Relaxed structures: GaSb/In0.375Ga0.625As0.5625Sb0.4375 on GaSb(001)

Each layer is strained to the substrate's lattice, and an alloy is one quasirandom cell.

A superlattice of the two layers (As14Ga39In9Sb34), relaxed in r2SCAN:
96
Lattice="8.6394 0 0 0 8.6394 0 0 0 36.0798" pbc="T T T"
Ga 4.369 0.106 0.702
Ga 8.592 0.1 0.71
Ga 8.621 4.229 0.749
Ga 4.34 4.205 0.772
Sb 2.162 0.042 2.198
Sb 6.478 0.042 2.294
Sb 2.156 4.279 2.26
Sb 6.485 4.287 2.307
Ga 2.16 6.494 3.726
Ga 2.155 2.145 3.808
Ga 6.477 6.485 3.778
Ga 6.482 2.163 3.855
Sb 4.307 2.158 5.347
Sb 0.011 6.486 5.294
Sb 4.306 6.486 5.298
Sb 0.01 2.155 5.352
Ga 0.006 4.333 6.85
Ga 4.31 4.332 6.851
Ga 0.004 8.628 6.854
Ga 4.312 8.632 6.855
Sb 2.157 4.329 8.391
Sb 6.478 4.328 8.378
Sb 2.155 8.634 8.385
Sb 6.48 8.633 8.374
Ga 2.152 2.157 9.911
Ga 6.479 2.155 9.904
Ga 2.153 6.486 9.918
Ga 6.478 6.487 9.912
Sb 4.316 2.148 11.435
Sb 8.635 2.157 11.449
Sb 4.315 6.494 11.434
Sb 8.635 6.487 11.445
Ga 4.318 4.324 12.932
Ga 8.633 4.326 12.968
Ga 0.002 8.637 12.99
Ga 4.31 8.638 12.99
Sb 2.174 4.329 14.467
Sb 6.456 4.331 14.474
Sb 2.155 8.634 14.54
Sb 6.476 8.632 14.511
Ga 2.168 2.198 16.021
Ga 6.457 2.178 15.996
Ga 6.456 6.466 16.039
Ga 2.172 6.444 16.054
Sb 8.619 2.246 17.495
Sb 8.623 6.392 17.547
Sb 4.325 2.175 17.553
Sb 4.323 6.475 17.608
Ga 4.273 0.033 19.093
Ga 4.341 4.298 19.132
Ga 8.594 4.291 19.144
In 0.031 0.024 19.153
As 2.157 4.286 20.381
As 2.279 0.053 20.515
As 6.455 4.279 20.566
Sb 6.35 0.025 20.732
In 2.202 6.447 21.873
In 2.208 2.221 22.036
Ga 6.427 6.311 22.008
Ga 6.428 2.314 22.152
As 8.573 2.225 23.43
Sb 8.583 6.452 23.479
As 4.376 2.312 23.614
Sb 4.359 6.341 23.62
In 8.605 0.137 25.013
In 4.352 0.1 25.078
In 0.088 4.216 25.138
Ga 4.243 4.224 25.192
As 2.246 4.259 26.674
Sb 6.407 4.27 26.702
Sb 2.133 0.029 26.762
Sb 6.509 0.037 26.826
Ga 2.116 6.325 28.097
Ga 2.189 2.286 28.2
Ga 6.568 6.427 28.203
Ga 6.46 2.202 28.311
As 0.023 2.297 29.517
As 0.039 6.323 29.524
As 4.305 2.199 29.622
Sb 4.317 6.452 29.63
In 0.079 0.011 30.871
Ga 4.249 0.122 30.989
Ga 8.63 4.281 30.994
Ga 4.34 4.21 31.085
As 2.145 4.264 32.302
As 2.234 0.065 32.371
As 6.5 4.255 32.446
Sb 6.422 0.031 32.492
In 2.183 6.462 33.735
Ga 6.463 6.348 33.807
In 2.152 2.193 33.943
Ga 6.496 2.255 33.994
As 4.411 2.192 35.398
As 8.555 2.183 35.415
Sb 4.396 6.443 35.41
Sb 8.568 6.465 35.371
